Relaxed point defects in Ti2Ni7 (P-31m)

Each is one defect in a periodic cell, named by the atoms that it adds and removes. Nearby atoms may have rearranged, and its site needn't be the most stable one. Unless it was free, the lattice is the bulk crystal's, which may come from another functional.

One Ti vacancy (Ni84Ti23, net moment 9.9 μB), relaxed in r2SCAN:
107
Lattice="8.7242 0 -6.1704 -4.3621 7.5554 -6.1704 4.3621 7.5554 6.1704" pbc="T T T"
Ni 5.132 6.339 -10.295
Ni 2.928 7.555 -10.291
Ni 5.132 8.772 -10.295
Ti 5.813 5.033 -8.241
Ni 3.647 6.308 -8.217
Ti 1.443 7.555 -8.209
Ni 5.818 7.555 -8.232
Ni 3.647 8.802 -8.217
Ti 5.813 10.077 -8.241
Ti 4.361 2.517 -6.165
Ni 6.543 3.772 -6.166
Ti 0.005 5.033 -6.168
Ni 4.358 5.04 -6.166
Ni 2.193 6.308 -6.167
Ni 6.528 6.306 -6.183
Ni -4.355 7.555 -6.162
Ni 4.38 7.555 -6.198
Ni 2.193 8.803 -6.167
Ni 6.528 8.805 -6.183
Ni 4.358 10.071 -6.166
Ni 6.543 11.339 -6.166
Ti 4.361 12.594 -6.165
Ni -2.176 6.323 -6.129
Ni -0.025 7.555 -6.132
Ni -2.176 8.788 -6.129
Ni 5.095 1.258 -4.11
Ni 2.906 2.522 -4.108
Ti 7.312 2.488 -4.094
Ni 0.728 3.775 -4.109
Ni 5.091 3.775 -4.115
Ni 9.451 3.777 -4.121
Ni 7.271 5.032 -4.122
Ni -1.453 5.08 -4.115
Ti 2.873 5.064 -4.098
Ni 0.688 6.32 -4.115
Ni 5.077 6.305 -4.128
Ni 9.451 6.294 -4.123
Ni 2.92 7.555 -4.14
Ti 7.259 7.555 -4.103
Ni 0.688 8.791 -4.115
Ni 5.077 8.806 -4.128
Ni 9.451 8.817 -4.123
Ni -1.453 10.031 -4.115
Ti 2.873 10.047 -4.098
Ni 7.271 10.079 -4.122
Ni 0.728 11.336 -4.109
Ni 5.091 11.335 -4.115
Ni 9.451 11.333 -4.121
Ni 2.906 12.589 -4.108
Ti 7.312 12.623 -4.094
Ni 5.095 13.853 -4.11
Ni 3.638 1.26 -2.05
Ni 5.822 2.522 -2.059
Ni -0.727 3.774 -2.055
Ni 3.634 3.783 -2.059
Ni 7.996 3.783 -2.057
Ni 1.451 5.035 -2.057
Ti 5.81 5.046 -2.08
Ni 10.177 5.042 -2.057
Ni -0.749 6.321 -2.103
Ni 7.996 6.298 -2.058
Ti 1.456 7.555 -2.074
Ti 10.183 7.555 -2.081
Ni -0.749 8.79 -2.103
Ni 7.996 8.813 -2.058
Ni 1.451 10.076 -2.057
Ti 5.81 10.065 -2.08
Ni 10.177 10.069 -2.057
Ni -0.727 11.337 -2.055
Ni 3.634 11.328 -2.059
Ni 7.996 11.328 -2.057
Ni 5.822 12.589 -2.059
Ni 3.638 13.851 -2.05
Ti 1.462 2.493 -2.038
Ni 3.642 6.314 -2.044
Ni 5.799 7.555 -2.048
Ni 3.642 8.797 -2.044
Ti 1.462 12.617 -2.038
Ni 0 2.505 0.001
Ti 4.367 2.523 0.002
Ni 2.179 3.778 0
Ni 6.544 3.782 0.001
Ni 4.364 5.05 0.001
Ti -0.015 5.059 -0.038
Ni 2.192 6.299 0.001
Ni 6.535 6.301 0.002
Ni 10.914 6.303 -0.002
Ni -0.003 7.555 -0.008
Ni 4.363 7.555 0.004
Ni 8.725 7.555 0
Ni 2.192 8.811 0.001
Ni 6.535 8.81 0.002
Ni 10.914 8.808 -0.002
Ti -0.015 10.052 -0.038
Ni 4.364 10.061 0.001
Ni 2.179 11.333 0
Ni 6.544 11.329 0.001
Ni 0 12.606 0.001
Ni 5.078 6.308 2.05
Ni 2.923 7.555 2.048
Ni 5.078 8.802 2.05
Ti 2.911 5.001 2.07
Ti 7.262 7.555 2.079
Ti 2.911 10.11 2.07
Ni 3.639 6.31 4.127
Ni 5.8 7.555 4.129
Ni 3.639 8.801 4.127

One Ni vacancy (Ni83Ti24, net moment 5.8 μB), relaxed in r2SCAN:
107
Lattice="8.7242 0 -6.1704 -4.3621 7.5554 -6.1704 4.3621 7.5554 6.1704" pbc="T T T"
Ni 5.079 6.314 -10.317
Ni 2.929 7.555 -10.317
Ni 5.079 8.797 -10.317
Ti 5.804 5.058 -8.266
Ti 1.478 7.555 -8.266
Ti 5.804 10.053 -8.266
Ni 3.644 6.312 -8.215
Ni 5.798 7.555 -8.215
Ni 3.644 8.799 -8.215
Ni 6.572 1.242 -6.17
Ti 4.381 2.507 -6.17
Ni 2.181 3.778 -6.17
Ni 6.542 3.78 -6.175
Ti -0.019 5.048 -6.17
Ni 4.363 5.044 -6.173
Ni -2.21 6.313 -6.17
Ni 2.186 6.3 -6.173
Ni 6.537 6.299 -6.173
Ni 0.002 7.555 -6.175
Ni 4.362 7.555 -6.171
Ni 2.186 8.81 -6.173
Ni 6.537 8.812 -6.173
Ni 4.363 10.067 -6.173
Ni 6.542 11.331 -6.175
Ni 5.085 1.257 -4.116
Ni 2.909 2.52 -4.116
Ti 7.278 2.505 -4.105
Ni 0.728 3.779 -4.116
Ni 5.09 3.779 -4.115
Ni 9.455 3.781 -4.116
Ni -1.453 5.032 -4.116
Ti 2.912 5.043 -4.101
Ni 7.269 5.037 -4.115
Ni 0.728 6.297 -4.115
Ni 5.081 6.31 -4.125
Ni 9.45 6.296 -4.116
Ti -1.47 7.555 -4.105
Ni 2.924 7.555 -4.125
Ti 7.263 7.555 -4.101
Ni 0.728 8.814 -4.115
Ni 5.081 8.801 -4.125
Ni 9.45 8.815 -4.116
Ni -1.453 10.079 -4.116
Ti 2.912 10.068 -4.101
Ni 7.269 10.074 -4.115
Ni 0.728 11.332 -4.116
Ni 5.09 11.332 -4.115
Ni 9.455 11.33 -4.116
Ni 2.909 12.591 -4.116
Ti 7.278 12.606 -4.105
Ni 5.085 13.853 -4.116
Ni 3.64 1.257 -2.055
Ti 1.446 2.505 -2.065
Ni 5.815 2.52 -2.055
Ni -0.731 3.781 -2.055
Ni 3.635 3.779 -2.056
Ni 7.996 3.779 -2.055
Ni 1.455 5.037 -2.056
Ti 5.813 5.043 -2.069
Ni 10.177 5.032 -2.055
Ni -0.726 6.296 -2.055
Ni 7.996 6.297 -2.056
Ti 1.461 7.555 -2.069
Ti 10.194 7.555 -2.065
Ni -0.726 8.815 -2.055
Ni 7.996 8.814 -2.056
Ni 1.455 10.074 -2.056
Ti 5.813 10.068 -2.069
Ni 10.177 10.079 -2.055
Ni -0.731 11.33 -2.055
Ni 3.635 11.332 -2.056
Ni 7.996 11.332 -2.055
Ti 1.446 12.606 -2.065
Ni 5.815 12.591 -2.055
Ni 3.64 13.853 -2.055
Ni 3.643 6.31 -2.045
Ni 5.8 7.555 -2.045
Ni 3.643 8.801 -2.045
Ni 2.152 1.242 0
Ni 0 2.485 0
Ti 4.343 2.507 0
Ni 2.182 3.78 0.004
Ni 6.543 3.778 0
Ti 0 5.015 0
Ni 4.361 5.044 0.003
Ti 8.743 5.048 0
Ni 2.187 6.299 0.003
Ni 6.538 6.3 0.003
Ni 10.934 6.313 0
Ni 0 7.555 0
Ni 4.362 7.555 0
Ni 8.722 7.555 0.004
Ni 2.187 8.812 0.003
Ni 6.538 8.81 0.003
Ti 0 10.096 0
Ni 4.361 10.067 0.003
Ni 2.182 11.331 0.004
Ni 0 12.626 0
Ni 5.08 6.312 2.045
Ni 2.926 7.555 2.045
Ni 5.08 8.799 2.045
Ti 2.92 5.058 2.095
Ti 7.246 7.555 2.095
Ti 2.92 10.053 2.095
Ni 3.645 6.314 4.146
Ni 5.795 7.555 4.146
Ni 3.645 8.797 4.146
